Computed properties of Li2Pb2PSb (R3m)

Li2Pb2PSb was built from Li2Cd2PSb (R3m; itself a constructed crystal) by replacing Cd by Pb.

Our DFT code relaxed the cell in PBEsol, with our DFT code's soft PAW datasets, plane waves to 420 eV, Gaussian smearing of 0.1 eV. That geometry also served for the hybrid HSE06 (VASP). A copy was also relaxed with the machine-learned potential SevenNet-0.

Computing times, on virtual CPUs of a shared AMD EPYC server
Method | k-points | One run
PBEsol (our DFT code) | 10×10×10 | 68 s on 1 CPU
HSE06 (VASP) | 10×10×10 | not given
SevenNet-0 | n/a | under 1 s on 1 CPU
One run is the wall time to compute the 6-atom cell from scratch, at fixed geometry with those k-points, plus any analysis of its bands, orbitals and charges, which differs between methods. HSE06 (VASP) takes its exact exchange from every second k-point along each axis.

The cell's proportions changed by 30% as it relaxed. A machine-learned potential finds that this structure, once disturbed, distorts and gains at least 35 meV per atom. The formation energy's elemental references include orthorhombic P. HSE06 tends to make a metal's bands too wide and its moments too large, so a GGA is often nearer to measurement. The density of states is a broadened average over interpolated bands, and can be 20% or more from the value at the Fermi level itself.

The crystal is trigonal (R3m). Its primitive cell in POSCAR format:
Li2Pb2PSb
1.0
-4.4206 0 0
2.2103 -3.8283 0
2.2103 1.2761 9.3989
Li P Pb Sb
2 1 2 1
Direct
0.0017 0.0008 0.0025
0.033 0.5165 0.5495
0.7535 0.8767 0.6302
0.534 0.767 0.301
0.513 0.2565 0.7695
0.7513 0.3756 0.1269

At 0 K, PBEsol finds almost no stiffness against one strain, though local-orbital AM05 in the program SIESTA finds no imaginary vibration at the zone centre.

Property | PBEsol | HSE06 | SevenNet-0
Formation energy (eV/atom) | −0.162 | n/a | −0.215
Volume per atom (Å³) | 26.51 | n/a | 27.70
Bulk modulus (GPa) | n/a | n/a | 31
Density of states at E_F (states/eV per atom) | 0.24 | 0.13 | n/a
Highest phonon at Γ (cm⁻¹) | 261 | n/a | 225

It has no band gap in PBEsol. It has none in HSE06 either. r2SCAN in our DFT code has no result, as it relaxes the crystal to another structure. The hybrid HSE06 in our DFT code has no result, as it relaxes the crystal to another structure.